Relaxed structures: P-3m1 Ho2O2Se(0001) on P-421m BaSe3(100)

8 cells of Ho2O2Se(0001) on 3 of BaSe3(100), with [11-20] along [010]; the film is strained by −3.4% and −3.6% in the plane and +2.7% along its normal. The learned potential PET-MAD placed the film on the substrate, for up to three pairs of terminations. DFT then relaxed up to 6 Å on each side of the interface, with the rest of the substrate held and the rest of the film rigid, and the same atoms of each slab alone.

The interface (21 Ba, 48 Ho, 48 O and 87 Se atoms), relaxed in r2SCAN+rVV10:
204
Lattice="0 7.3075 0 -12.6858 0 0 0 0 60.48" pbc="T T F"
Se -10.578 2.006 7.068
Se -6.35 2.006 7.068
Se -2.121 2.006 7.068
Se -11.907 3.45 8.366
Se -7.679 3.45 8.366
Se -3.45 3.45 8.366
Ba -12.663 0.088 8.769
Ba -8.434 0.088 8.769
Ba -4.206 0.088 8.769
Se -10.606 4.957 9.762
Se -6.377 4.957 9.762
Se -2.148 4.957 9.762
Se -10.513 1.46 10.848
Se -6.284 1.46 10.848
Se -2.055 1.46 10.848
Se -9.19 0.042 12.245
Se -4.962 0.042 12.245
Se -0.733 0.042 12.245
Ba -12.669 3.712 12.163
Ba -8.441 3.712 12.163
Ba -4.212 3.712 12.163
Se -10.513 5.91 13.589
Se -6.285 5.91 13.589
Se -2.056 5.91 13.589
Se -10.63 2.256 14.448
Se -6.401 2.256 14.448
Se -2.172 2.256 14.448
Ba -8.457 0 15.846
Ba -4.229 0 15.846
Ba 0 0 15.846
Se -11.961 3.654 15.846
Se -7.733 3.654 15.846
Se -3.504 3.654 15.846
Se -10.63 5.051 17.243
Se -6.401 5.051 17.243
Se -2.172 5.051 17.243
Se -10.513 1.397 18.102
Se -6.285 1.397 18.102
Se -2.056 1.397 18.102
Se -9.182 0 19.499
Se -4.953 0 19.499
Se -0.724 0 19.499
Ba -8.457 3.654 19.499
Ba -4.229 3.654 19.499
Ba 0 3.654 19.499
Se -10.513 5.91 20.897
Se -6.285 5.91 20.897
Se -2.056 5.91 20.897
Se -10.63 2.256 21.756
Se -6.401 2.256 21.756
Se -2.172 2.256 21.756
Ba -8.457 0 23.153
Ba -4.229 0 23.153
Ba 0 0 23.153
Se -11.961 3.654 23.153
Se -7.733 3.654 23.153
Se -3.504 3.654 23.153
Se -10.63 5.051 24.55
Se -6.401 5.051 24.55
Se -2.172 5.051 24.55
Se -10.513 1.397 25.409
Se -6.285 1.397 25.409
Se -2.056 1.397 25.409
Se -0.702 0.009 26.772
Ba -12.682 3.631 26.831
Ba -4.228 3.639 26.842
Se -9.191 7.287 26.782
Se -4.949 7.303 26.786
Ba -8.438 3.62 26.869
Se -10.546 5.9 28.188
Se -6.281 5.914 28.202
Se -2.025 5.942 28.192
Se -10.604 2.278 29.064
Se -6.352 2.324 29.237
Se -2.26 2.285 29.166
Ba -8.504 0 30.301
Se -12.054 3.755 30.31
Ba -12.615 0.079 30.358
Ba -4.209 7.234 30.354
Se -7.755 3.772 30.562
Se -3.407 3.793 30.645
Se -1.826 5.233 31.645
Se -6.517 5.356 31.844
Se -10.662 4.896 31.888
O -9.735 1.571 34.025
O -0.228 7.102 33.984
O -3.395 1.541 34.067
O -0.242 3.356 34.119
O -6.512 7.143 34.126
O -6.556 3.322 34.208
O -3.485 5.238 34.214
O -9.64 5.346 34.185
Ho -10.789 3.448 34.595
Ho -1.306 5.215 34.619
Ho -7.538 5.238 34.694
Ho -7.644 1.582 34.818
Ho -1.29 1.575 34.765
Ho -4.458 3.375 34.759
Ho -10.807 7.099 34.761
Ho -4.444 7.071 34.86
Se -11.836 1.609 36.71
Se -8.707 3.432 36.719
Se -2.334 3.417 36.727
Se -11.87 5.232 36.682
Se -2.305 7.049 36.739
Se -8.678 7.055 36.746
Se -5.506 1.59 36.779
Se -5.519 5.224 36.763
Ho -9.734 1.588 38.731
Ho -3.393 1.586 38.739
Ho -6.572 3.414 38.743
Ho -0.223 3.415 38.731
Ho -9.74 5.24 38.73
Ho -3.396 5.239 38.74
Ho -6.568 7.066 38.745
Ho -0.218 7.067 38.731
O -7.625 1.586 39.335
O -1.282 1.586 39.335
O -10.796 3.413 39.335
O -4.453 3.413 39.335
O -7.625 5.24 39.335
O -1.282 5.24 39.335
O -10.796 7.067 39.335
O -4.453 7.067 39.335
O -9.735 1.587 41.038
O -3.392 1.587 41.038
O -6.564 3.414 41.038
O -0.221 3.414 41.038
O -9.735 5.241 41.038
O -3.392 5.241 41.038
O -6.564 7.068 41.038
O -0.221 7.068 41.038
Ho -7.623 1.587 41.642
Ho -1.28 1.587 41.642
Ho -10.794 3.414 41.642
Ho -4.451 3.414 41.642
Ho -7.623 5.241 41.642
Ho -1.28 5.241 41.642
Ho -10.794 7.067 41.642
Ho -4.451 7.067 41.642
Se -11.852 1.585 43.65
Se -5.509 1.585 43.65
Se -8.681 3.412 43.65
Se -2.338 3.412 43.65
Se -11.852 5.239 43.65
Se -5.509 5.239 43.65
Se -8.681 7.066 43.65
Se -2.338 7.066 43.65
Ho -9.738 1.586 45.659
Ho -3.395 1.586 45.659
Ho -6.566 3.413 45.659
Ho -0.223 3.413 45.659
Ho -9.738 5.24 45.659
Ho -3.395 5.24 45.659
Ho -6.566 7.067 45.659
Ho -0.223 7.067 45.659
O -7.625 1.586 46.262
O -1.282 1.586 46.262
O -10.796 3.413 46.262
O -4.453 3.413 46.262
O -7.625 5.24 46.262
O -1.282 5.24 46.262
O -10.796 7.067 46.262
O -4.453 7.067 46.262
O -9.735 1.587 47.965
O -3.392 1.587 47.965
O -6.564 3.414 47.965
O -0.221 3.414 47.965
O -9.735 5.241 47.965
O -3.392 5.241 47.965
O -6.564 7.068 47.965
O -0.221 7.068 47.965
Ho -7.62 1.586 48.589
Ho -1.278 1.586 48.589
Ho -10.792 3.413 48.589
Ho -4.449 3.413 48.589
Ho -7.62 5.24 48.589
Ho -1.278 5.24 48.589
Ho -10.792 7.066 48.589
Ho -4.449 7.066 48.589
Se -11.852 1.586 50.62
Se -5.51 1.586 50.62
Se -8.681 3.413 50.62
Se -2.338 3.413 50.62
Se -11.852 5.24 50.62
Se -5.51 5.24 50.62
Se -8.681 7.067 50.62
Se -2.338 7.067 50.62
Ho -9.737 1.584 52.653
Ho -3.394 1.584 52.653
Ho -6.566 3.411 52.653
Ho -0.223 3.411 52.653
Ho -9.737 5.238 52.653
Ho -3.394 5.238 52.653
Ho -6.566 7.065 52.653
Ho -0.223 7.065 52.653
O -7.625 1.585 53.289
O -1.283 1.585 53.289
O -10.797 3.412 53.289
O -4.454 3.412 53.289
O -7.625 5.239 53.289
O -1.283 5.239 53.289
O -10.797 7.066 53.289
O -4.454 7.066 53.289

The strained slab of P-3m1 Ho2O2Se(0001) alone (48 Ho, 48 O and 24 Se atoms), relaxed in r2SCAN+rVV10:
120
Lattice="0 7.3075 0 -12.6858 0 0 0 0 33.6" pbc="T T F"
O -9.735 1.603 7.259
O -3.392 1.603 7.259
O -6.563 3.429 7.259
O -0.22 3.429 7.259
O -9.735 5.256 7.259
O -3.392 5.256 7.259
O -6.563 7.083 7.259
O -0.22 7.083 7.259
Ho -7.621 1.603 7.885
Ho -1.278 1.603 7.885
Ho -10.793 3.429 7.885
Ho -4.45 3.429 7.885
Ho -7.621 5.256 7.885
Ho -1.278 5.256 7.885
Ho -10.793 7.083 7.885
Ho -4.45 7.083 7.885
Se -11.851 1.603 9.882
Se -5.508 1.603 9.882
Se -8.679 3.429 9.882
Se -2.336 3.429 9.882
Se -11.851 5.256 9.882
Se -5.508 5.256 9.882
Se -8.679 7.083 9.882
Se -2.336 7.083 9.882
Ho -9.738 1.603 11.883
Ho -3.395 1.603 11.883
Ho -6.566 3.43 11.883
Ho -0.223 3.43 11.883
Ho -9.738 5.256 11.883
Ho -3.395 5.256 11.883
Ho -6.566 7.083 11.883
Ho -0.223 7.083 11.883
O -7.625 1.603 12.485
O -1.282 1.603 12.485
O -10.796 3.429 12.485
O -4.453 3.429 12.485
O -7.625 5.256 12.485
O -1.282 5.256 12.485
O -10.796 7.083 12.485
O -4.453 7.083 12.485
O -9.735 1.603 14.188
O -3.392 1.603 14.188
O -6.563 3.43 14.188
O -0.22 3.43 14.188
O -9.735 5.257 14.188
O -3.392 5.257 14.188
O -6.563 7.084 14.188
O -0.22 7.084 14.188
Ho -7.622 1.603 14.791
Ho -1.279 1.603 14.791
Ho -10.794 3.43 14.791
Ho -4.451 3.43 14.791
Ho -7.622 5.257 14.791
Ho -1.279 5.257 14.791
Ho -10.794 7.084 14.791
Ho -4.451 7.084 14.791
Se -11.852 1.602 16.8
Se -5.509 1.602 16.8
Se -8.68 3.429 16.8
Se -2.337 3.429 16.8
Se -11.852 5.256 16.8
Se -5.509 5.256 16.8
Se -8.68 7.082 16.8
Se -2.337 7.082 16.8
Ho -9.737 1.602 18.809
Ho -3.394 1.602 18.809
Ho -6.566 3.429 18.809
Ho -0.223 3.429 18.809
Ho -9.737 5.256 18.809
Ho -3.394 5.256 18.809
Ho -6.566 7.083 18.809
Ho -0.223 7.083 18.809
O -7.625 1.603 19.412
O -1.282 1.603 19.412
O -10.796 3.429 19.412
O -4.453 3.429 19.412
O -7.625 5.256 19.412
O -1.282 5.256 19.412
O -10.796 7.083 19.412
O -4.453 7.083 19.412
O -9.735 1.603 21.115
O -3.392 1.603 21.115
O -6.563 3.43 21.115
O -0.22 3.43 21.115
O -9.735 5.257 21.115
O -3.392 5.257 21.115
O -6.563 7.084 21.115
O -0.22 7.084 21.115
Ho -7.62 1.602 21.739
Ho -1.277 1.602 21.739
Ho -10.791 3.429 21.739
Ho -4.449 3.429 21.739
Ho -7.62 5.256 21.739
Ho -1.277 5.256 21.739
Ho -10.791 7.083 21.739
Ho -4.449 7.083 21.739
Se -11.852 1.603 23.77
Se -5.509 1.603 23.77
Se -8.681 3.43 23.77
Se -2.338 3.43 23.77
Se -11.852 5.257 23.77
Se -5.509 5.257 23.77
Se -8.681 7.083 23.77
Se -2.338 7.083 23.77
Ho -9.737 1.601 25.803
Ho -3.394 1.601 25.803
Ho -6.566 3.428 25.803
Ho -0.223 3.428 25.803
Ho -9.737 5.255 25.803
Ho -3.394 5.255 25.803
Ho -6.566 7.081 25.803
Ho -0.223 7.081 25.803
O -7.625 1.601 26.438
O -1.282 1.601 26.438
O -10.797 3.428 26.438
O -4.454 3.428 26.438
O -7.625 5.255 26.438
O -1.282 5.255 26.438
O -10.797 7.082 26.438
O -4.454 7.082 26.438
